Relaxed structures: P21/c CaTiSiO5(100) on F-43m InP(111)B

2 cells of CaTiSiO5(100) on 8 of InP(111)B, with [010] along [10-1]; the film is strained by +2.8% and −4.3% in the plane and +1.2% along its normal. The learned potential PET-MAD placed the film on the substrate, for up to three pairs of terminations. DFT then relaxed up to 6 Å on each side of the interface, with the rest of the substrate held and the rest of the film rigid, and the same atoms of each slab alone.

The strained slab of P21/c CaTiSiO5(100) alone (32 Ca, 160 O, 32 Si and 32 Ti atoms), relaxed in r2SCAN+rVV10:
256
Lattice="8.3241 0 0 0 14.4177 0 0 0 38.4" pbc="T T F"
O 6.777 0.836 7.636
O 7.817 4.445 7.636
O 6.777 8.045 7.636
O 7.817 11.652 7.636
O 1.326 2.372 8.005
O 4.941 5.974 8.005
O 1.325 9.579 8.005
O 4.941 13.184 8.004
Ca 6.012 3.164 8.326
O 3.716 3.546 8.269
Ca 0.256 6.769 8.333
O 2.552 7.15 8.268
Ca 6.012 10.372 8.326
O 3.716 10.755 8.268
Ca 0.255 13.975 8.332
O 2.55 14.358 8.268
Si 5.777 0.051 8.597
Si 0.49 3.657 8.598
Si 5.777 7.26 8.597
Si 0.49 10.865 8.599
Ti 2.911 1.715 8.693
Ti 3.356 5.32 8.697
Ti 2.912 8.924 8.694
Ti 3.356 12.529 8.697
O 4.762 1.201 9.203
O 1.505 4.804 9.209
O 4.763 8.41 9.203
O 1.505 12.012 9.208
O 7.895 2.972 9.776
O 6.692 6.575 9.779
O 7.894 10.179 9.777
O 6.691 13.783 9.779
O 2.549 1.955 10.485
O 3.72 5.565 10.489
O 2.549 9.164 10.485
O 3.72 12.774 10.489
O 0.769 0.056 10.976
O 5.494 3.662 10.984
O 0.769 7.266 10.975
O 5.494 10.87 10.985
Si 1.572 1.302 11.642
O 6.744 1.337 11.629
Ca 4.561 1.437 11.642
Ti 7.328 3.197 11.586
Si 4.692 4.909 11.649
O 7.845 4.943 11.629
Ca 1.702 5.049 11.648
Ti 7.261 6.801 11.587
Si 1.572 8.511 11.642
O 6.744 8.546 11.629
Ca 4.561 8.644 11.642
Ti 7.327 10.406 11.586
Si 4.692 12.118 11.649
O 7.845 12.152 11.629
Ca 1.702 12.257 11.648
Ti 7.261 14.01 11.587
O 0.762 2.559 12.265
O 5.505 6.164 12.275
O 0.763 9.768 12.265
O 5.504 13.373 12.275
O 2.603 0.679 12.73
O 3.654 4.29 12.732
O 2.603 7.888 12.73
O 3.654 11.498 12.732
O 6.766 3.333 13.517
O 7.839 6.947 13.518
O 6.766 10.542 13.517
O 7.839 14.156 13.518
O 4.916 1.464 14.022
O 1.336 5.059 14.034
O 4.916 8.673 14.022
O 1.336 12.268 14.034
Ti 3.146 0.842 14.643
Ca 0.391 2.648 14.636
O 2.591 2.701 14.644
Ti 3.115 4.446 14.644
O 3.671 6.311 14.642
Ti 3.146 8.05 14.643
Ca 0.391 9.857 14.636
O 2.591 9.91 14.644
Ti 3.115 11.655 14.644
O 3.671 13.52 14.642
Si 5.784 2.697 14.651
Si 0.479 6.299 14.659
Ca 5.869 6.304 14.652
Si 5.784 9.906 14.651
Si 0.479 13.508 14.659
Ca 5.869 13.513 14.652
O 1.343 0.332 15.28
O 4.928 3.945 15.267
O 1.343 7.541 15.28
O 4.928 11.153 15.267
O 6.75 2.048 15.79
O 7.822 5.663 15.791
O 6.75 9.257 15.79
O 7.822 12.872 15.791
O 3.679 1.092 16.538
O 2.604 4.691 16.539
O 3.679 8.301 16.538
O 2.604 11.9 16.539
O 0.756 2.814 17.051
O 5.499 6.41 17.065
O 0.756 10.023 17.051
O 5.499 13.619 17.065
Si 4.643 0.449 17.681
O 7.845 0.442 17.684
Ca 1.715 0.533 17.699
Ti 7.267 2.321 17.686
O 6.753 4.041 17.687
Si 1.622 4.056 17.67
Ca 4.555 4.088 17.685
Ti 7.323 5.929 17.689
Ca 1.715 7.742 17.699
Si 4.643 7.658 17.681
O 7.845 7.651 17.684
Ti 7.267 9.53 17.686
O 6.753 11.25 17.687
Si 1.622 11.264 17.67
Ca 4.555 11.297 17.685
Ti 7.323 13.138 17.689
O 5.51 1.68 18.312
O 0.764 5.292 18.3
O 5.51 8.889 18.312
O 0.764 12.501 18.3
O 2.588 3.403 18.808
O 3.66 7.018 18.811
O 2.588 10.612 18.808
O 3.66 14.227 18.811
O 7.839 2.433 19.586
O 6.766 6.027 19.585
O 7.839 9.642 19.586
O 6.766 13.236 19.585
O 1.336 0.545 20.102
O 4.916 4.158 20.089
O 1.336 7.754 20.102
O 4.916 11.367 20.089
Si 0.479 1.784 20.727
O 3.671 1.796 20.71
Ca 5.869 1.789 20.72
Ti 3.146 3.536 20.71
Ca 0.391 5.342 20.704
O 2.591 5.396 20.711
Si 5.784 5.392 20.718
Ti 3.115 7.141 20.712
Si 0.479 8.993 20.727
O 3.671 9.005 20.71
Ca 5.869 8.998 20.72
Ti 3.146 10.745 20.71
Ca 0.391 12.551 20.704
O 2.591 12.605 20.711
Si 5.784 12.601 20.718
Ti 3.115 14.35 20.712
O 1.343 3.026 21.348
O 4.928 6.639 21.334
O 1.343 10.235 21.348
O 4.928 13.848 21.334
O 7.822 1.149 21.858
O 6.75 4.742 21.858
O 7.822 8.358 21.858
O 6.75 11.951 21.858
O 2.604 0.177 22.607
O 3.679 3.787 22.606
O 2.604 7.386 22.607
O 3.679 10.996 22.606
O 5.499 1.895 23.133
O 0.756 5.509 23.118
O 5.499 9.104 23.133
O 0.756 12.717 23.118
Si 4.643 3.143 23.749
Si 1.622 6.75 23.738
Si 4.643 10.352 23.749
Si 1.622 13.959 23.738
Ti 7.323 1.415 23.757
O 7.845 3.136 23.752
Ca 1.715 3.227 23.767
Ti 7.267 5.015 23.754
O 6.753 6.736 23.754
Ca 4.555 6.782 23.752
Ti 7.323 8.624 23.757
O 7.845 10.345 23.752
Ca 1.715 10.436 23.767
Ti 7.267 12.224 23.754
O 6.753 13.944 23.754
Ca 4.555 13.991 23.752
O 0.764 0.777 24.368
O 5.51 4.374 24.38
O 0.764 7.986 24.368
O 5.51 11.583 24.38
O 3.66 2.504 24.879
O 2.588 6.097 24.876
O 3.66 9.713 24.879
O 2.588 13.306 24.876
O 6.766 1.513 25.653
O 7.839 5.127 25.654
O 6.766 8.722 25.653
O 7.839 12.336 25.654
O 1.337 3.253 26.145
O 4.928 6.859 26.136
O 1.337 10.462 26.145
O 4.928 14.068 26.136
Si 5.736 0.912 26.748
Si 5.736 8.121 26.748
Ca 0.413 0.83 26.753
O 2.598 0.883 26.756
Ti 3.114 2.638 26.816
Ca 5.855 4.443 26.758
Si 0.534 4.518 26.755
O 3.668 4.49 26.757
Ti 3.154 6.243 26.811
Ca 0.413 8.039 26.753
O 2.598 8.092 26.756
Ti 3.114 9.847 26.816
Si 0.534 11.727 26.755
O 3.668 11.698 26.757
Ca 5.855 11.651 26.758
Ti 3.154 13.452 26.811
O 4.943 2.167 27.406
O 1.327 5.768 27.423
O 4.943 9.376 27.406
O 1.327 12.977 27.423
O 6.718 0.261 27.904
O 7.868 3.868 27.904
O 6.718 7.47 27.904
O 7.868 11.076 27.904
O 2.545 2.846 28.621
O 3.725 6.455 28.616
O 2.545 10.055 28.621
O 3.725 13.664 28.616
O 0.601 1.03 29.202
O 5.664 4.636 29.2
O 0.601 8.239 29.202
O 5.664 11.845 29.2
Ti 7.085 0.482 29.693
Ti 7.504 4.085 29.694
Ti 7.085 7.691 29.693
Ti 7.504 11.293 29.694
Si 1.624 2.174 29.807
Si 4.643 5.782 29.803
Si 1.624 9.382 29.807
Si 4.643 12.991 29.803
Ca 1.834 6.239 30.047
Ca 1.834 13.448 30.047
O 6.722 2.292 30.143
Ca 4.423 2.657 30.072
O 7.865 5.894 30.141
O 6.722 9.501 30.143
Ca 4.423 9.866 30.072
O 7.865 13.102 30.141
O 0.792 3.476 30.376
O 5.476 7.08 30.38
O 0.792 10.685 30.376
O 5.476 14.289 30.38
O 2.616 1.386 30.769
O 3.651 4.988 30.762
O 2.616 8.595 30.769
O 3.651 12.197 30.762

The interface (32 Ca, 56 In, 160 O, 56 P, 32 Si and 32 Ti atoms), relaxed in r2SCAN+rVV10:
368
Lattice="8.3241 0 0 0 14.4177 0 0 0 61.44" pbc="T T F"
P 6.245 6.01 6.741
P 2.083 13.219 6.741
In 6.247 3.839 8.309
In 4.372 7.098 8.316
In 8.122 7.091 8.316
In 2.085 11.048 8.309
In 0.21 14.307 8.316
In 3.959 14.3 8.316
P 6.247 1.202 8.899
P 2.085 8.411 8.899
In 2.088 3.614 9.2
In 6.25 10.823 9.2
P 2.087 1.191 9.49
P 4.189 4.822 9.491
P 8.31 4.817 9.489
P 6.249 8.4 9.49
P 0.026 12.03 9.491
P 4.149 12.025 9.489
In 6.242 1.203 11.679
In 2.08 8.412 11.679
In 2.081 1.203 12.015
In 0.002 4.806 12.015
In 4.161 4.806 12.016
In 6.243 8.412 12.015
In 4.164 12.015 12.015
In 8.323 12.015 12.016
P 0 2.403 12.775
P 4.162 2.403 12.775
P 2.081 6.007 12.775
P 6.243 6.007 12.775
P 0 9.612 12.775
P 4.162 9.612 12.775
P 2.081 13.216 12.775
P 6.243 13.216 12.775
In 0 2.403 15.324
In 4.162 2.403 15.324
In 2.081 6.007 15.324
In 6.243 6.007 15.324
In 0 9.612 15.324
In 4.162 9.612 15.324
In 2.081 13.216 15.324
In 6.243 13.216 15.324
P 0 0 16.174
P 4.162 0 16.174
P 2.081 3.604 16.174
P 6.243 3.604 16.174
P 0 7.209 16.174
P 4.162 7.209 16.174
P 2.081 10.813 16.174
P 6.243 10.813 16.174
In 0 0 18.722
In 4.162 0 18.722
In 2.081 3.604 18.722
In 6.243 3.604 18.722
In 0 7.209 18.722
In 4.162 7.209 18.722
In 2.081 10.813 18.722
In 6.243 10.813 18.722
P 2.081 1.202 19.572
P 6.243 1.202 19.572
P 0 4.806 19.572
P 4.162 4.806 19.572
P 2.081 8.41 19.572
P 6.243 8.41 19.572
P 0 12.015 19.572
P 4.162 12.015 19.572
In 2.081 1.202 22.121
In 6.243 1.202 22.121
In 0 4.806 22.121
In 4.162 4.806 22.121
In 2.081 8.41 22.121
In 6.243 8.41 22.121
In 0 12.015 22.121
In 4.162 12.015 22.121
P 0 2.403 22.97
P 4.162 2.403 22.97
P 2.081 6.007 22.97
P 6.243 6.007 22.97
P 0 9.612 22.97
P 4.162 9.612 22.97
P 2.081 13.216 22.97
P 6.243 13.216 22.97
In 0.077 2.459 25.538
In 6.227 6.026 25.485
In 4.139 9.579 25.493
In 0.011 9.669 25.545
In 6.163 13.271 25.491
In 4.15 2.429 25.565
In 2.055 5.969 25.561
In 2.123 13.196 25.553
P 8.316 0.013 26.217
P 6.182 10.847 26.248
P 6.282 3.63 26.305
P 8.294 7.241 26.312
P 4.133 7.202 26.387
P 4.137 0.042 26.504
P 2.14 10.786 26.488
P 2.129 3.616 26.657
In 8.283 14.338 28.713
In 6.756 3.931 28.794
In 7.89 6.697 28.79
In 6.026 11.058 28.765
In 4.197 7.252 28.935
In 1.708 10.517 29.039
In 4.623 13.947 29.054
In 2.813 3.353 29.281
P 1.711 7.952 29.636
P 8.155 11.995 29.606
P 2.165 0.788 29.733
P 6.185 8.639 29.75
P 6.51 1.472 29.754
P 4.717 4.973 29.934
O 2.425 11.197 31.132
O 1.555 0.578 31.34
O 2.196 3.957 31.341
O 1.478 7.759 31.32
O 7.809 5.907 31.861
O 4.152 2.207 32.003
O 6.516 3.546 32.127
O 4.125 9.386 32.063
O 6.475 10.826 32.199
O 7.907 13.145 32.218
O 5.554 14.29 32.161
Ti 5.995 1.787 32.255
O 5.502 7.128 32.325
Ti 5.943 9.007 32.3
Ca 0.414 10.871 32.305
Ti 5.967 5.364 32.355
Si 0.325 7.183 32.407
Si 3.33 10.773 32.387
Si 0.439 0.073 32.483
Si 3.283 3.515 32.468
Ca 0.36 3.69 32.583
Ca 3.321 7.108 32.554
Ti 6.133 12.622 32.636
Ca 3.404 14.355 32.587
O 7.868 1.34 32.94
O 7.811 8.499 32.859
O 4.228 12.043 32.944
O 4.169 4.775 33.056
O 1.295 6.624 33.583
O 2.302 10.337 33.59
O 1.439 13.982 33.647
O 2.333 2.968 33.676
O 5.549 1.881 34.303
O 6.501 5.464 34.293
O 5.536 9.154 34.345
O 6.435 12.791 34.465
O 3.695 0.092 34.927
O 0.034 3.702 34.921
O 3.644 7.325 34.876
O 0.003 10.954 34.856
Ti 1.795 10.347 35.45
Ca 7.449 1.341 35.48
Si 4.557 1.369 35.481
Ti 1.839 3.107 35.517
Ca 4.563 4.912 35.481
O 2.365 5.003 35.507
Si 7.486 4.958 35.489
Ti 1.851 6.733 35.511
Ca 7.427 8.543 35.468
O 1.294 8.599 35.479
Si 4.519 8.577 35.473
Ca 4.537 12.029 35.532
O 2.364 12.205 35.527
Ti 1.899 13.959 35.528
O 1.309 1.382 35.589
Si 7.512 12.175 35.553
O 3.689 2.629 36.077
O 0.008 6.24 36.064
O 3.638 9.832 36.058
O 0.037 13.447 36.099
O 6.517 4.364 36.648
O 5.464 7.958 36.647
O 5.506 0.768 36.657
O 6.54 11.528 36.673
O 1.314 3.393 37.393
O 2.39 7.003 37.392
O 1.314 10.601 37.393
O 2.39 14.211 37.392
O 7.791 1.515 37.905
O 4.209 5.111 37.919
O 7.791 8.724 37.905
O 4.209 12.32 37.919
Ti 5.978 1.022 38.54
O 5.464 2.742 38.541
Si 0.332 2.757 38.524
Ca 3.265 2.789 38.539
Ti 6.034 4.631 38.543
Si 3.353 6.359 38.535
O 6.555 6.352 38.538
Ti 5.978 8.231 38.54
Si 0.332 9.966 38.524
Ca 3.265 9.998 38.539
O 5.464 9.951 38.541
Ti 6.034 11.839 38.543
Si 3.353 13.568 38.535
O 6.555 13.561 38.538
Ca 0.426 6.443 38.553
Ca 0.426 13.652 38.553
O 4.22 0.381 39.167
O 7.798 3.993 39.154
O 4.22 7.59 39.167
O 7.798 11.202 39.154
O 1.298 2.104 39.662
O 2.37 5.72 39.665
O 1.298 9.313 39.662
O 2.37 12.928 39.665
O 6.549 1.134 40.44
O 5.476 4.729 40.439
O 6.549 8.343 40.44
O 5.476 11.938 40.439
O 3.627 2.86 40.943
O 3.627 10.069 40.943
O 0.046 6.455 40.956
O 0.046 13.664 40.956
O 2.381 0.498 41.564
Ca 4.58 0.491 41.574
Si 7.513 0.486 41.581
Ti 1.856 2.237 41.564
Ca 7.426 4.043 41.558
O 1.301 4.097 41.565
Si 4.495 4.093 41.572
Ti 1.825 5.842 41.566
O 2.381 7.706 41.564
Ca 4.58 7.699 41.574
Si 7.513 7.695 41.581
Ti 1.856 9.446 41.564
O 1.301 11.306 41.565
Si 4.495 11.302 41.572
Ca 7.426 11.252 41.558
Ti 1.825 13.051 41.566
O 0.054 1.727 42.202
O 3.639 5.34 42.188
O 0.054 8.936 42.202
O 3.639 12.549 42.188
O 5.46 3.443 42.712
O 6.532 7.059 42.712
O 5.46 10.652 42.712
O 6.532 14.268 42.712
O 2.39 2.488 43.46
O 1.314 6.087 43.461
O 2.39 9.697 43.46
O 1.314 13.296 43.461
O 4.209 0.597 43.987
O 7.791 4.21 43.972
O 4.209 7.806 43.987
O 7.791 11.419 43.972
Ti 6.034 0.116 44.611
Si 3.353 1.844 44.603
O 6.555 1.838 44.606
Ca 0.426 1.929 44.621
Ti 5.978 3.716 44.608
O 5.464 5.437 44.608
Si 0.332 5.451 44.592
Ca 3.265 5.484 44.606
Ti 6.034 7.325 44.611
O 6.555 9.047 44.606
Ca 0.426 9.137 44.621
Si 3.353 9.053 44.603
Ti 5.978 10.925 44.608
O 5.464 12.646 44.608
Si 0.332 12.66 44.592
Ca 3.265 12.693 44.606
O 4.22 3.075 45.234
O 7.798 6.687 45.222
O 4.22 10.284 45.234
O 7.798 13.896 45.222
O 2.37 1.205 45.733
O 1.298 4.799 45.73
O 2.37 8.414 45.733
O 1.298 12.007 45.73
O 5.476 0.214 46.507
O 6.549 3.829 46.508
O 5.476 7.423 46.507
O 6.549 11.037 46.508
O 0.046 1.94 47.023
O 3.627 5.554 47.011
O 0.046 9.149 47.023
O 3.627 12.763 47.011
Ti 1.825 1.327 47.634
O 2.381 3.192 47.632
Ca 4.58 3.185 47.641
Si 7.513 3.18 47.649
Ti 1.856 4.931 47.632
Ca 7.426 6.738 47.626
O 1.301 6.792 47.633
Si 4.495 6.787 47.64
Ti 1.825 8.536 47.634
O 2.381 10.401 47.632
Ca 4.58 10.394 47.641
Si 7.513 10.389 47.649
Ti 1.856 12.14 47.632
Ca 7.426 13.947 47.626
O 1.301 14 47.633
Si 4.495 13.996 47.64
O 3.639 0.826 48.256
O 0.054 4.422 48.27
O 3.639 8.035 48.256
O 0.054 11.631 48.27
O 6.532 2.545 48.78
O 5.46 6.138 48.779
O 6.532 9.754 48.78
O 5.46 13.347 48.779
O 1.314 1.572 49.528
O 2.39 5.182 49.528
O 1.314 8.781 49.528
O 2.39 12.391 49.528
O 4.21 3.31 50.032
O 7.8 6.918 50.019
O 4.21 10.519 50.032
O 7.8 14.127 50.019
Si 0.284 0.977 50.625
Si 3.409 4.584 50.633
Si 0.284 8.186 50.625
Si 3.409 11.793 50.633
O 5.47 0.938 50.651
Ca 3.286 0.969 50.652
Ti 6.027 2.803 50.71
O 6.545 4.543 50.651
Ca 0.406 4.579 50.657
Ti 5.988 6.406 50.705
O 5.47 8.147 50.651
Ca 3.286 8.178 50.652
Ti 6.027 10.012 50.71
Ca 0.406 11.787 50.657
O 6.545 11.752 50.651
Ti 5.988 13.615 50.705
O 7.822 2.229 51.293
O 4.195 5.832 51.309
O 7.822 9.438 51.293
O 4.195 13.041 51.309
O 1.267 0.323 51.781
O 2.418 3.933 51.785
O 1.267 7.531 51.781
O 2.418 11.142 51.785
O 5.417 2.894 52.512
O 6.602 6.496 52.505
O 5.417 10.103 52.512
O 6.602 13.705 52.505
O 3.474 1.08 53.094
O 0.212 4.683 53.098
O 3.474 8.289 53.094
O 0.212 11.892 53.098
Ti 1.629 0.541 53.573
Ti 2.058 4.146 53.576
Ti 1.629 7.75 53.573
Ti 2.058 11.355 53.576
Si 4.497 2.224 53.699
Si 7.514 5.83 53.7
Si 4.497 9.433 53.699
Si 7.514 13.039 53.7
Ca 4.71 6.299 53.942
Ca 4.71 13.508 53.942
O 1.271 2.337 54.022
Ca 7.3 2.702 53.958
O 2.417 5.943 54.022
O 1.271 9.546 54.022
Ca 7.3 9.911 53.958
O 2.417 13.152 54.022
O 3.66 3.522 54.267
O 0.027 7.128 54.269
O 3.66 10.731 54.267
O 0.027 14.337 54.269
O 5.489 1.432 54.658
O 6.52 5.04 54.659
O 5.489 8.641 54.658
O 6.52 12.249 54.659
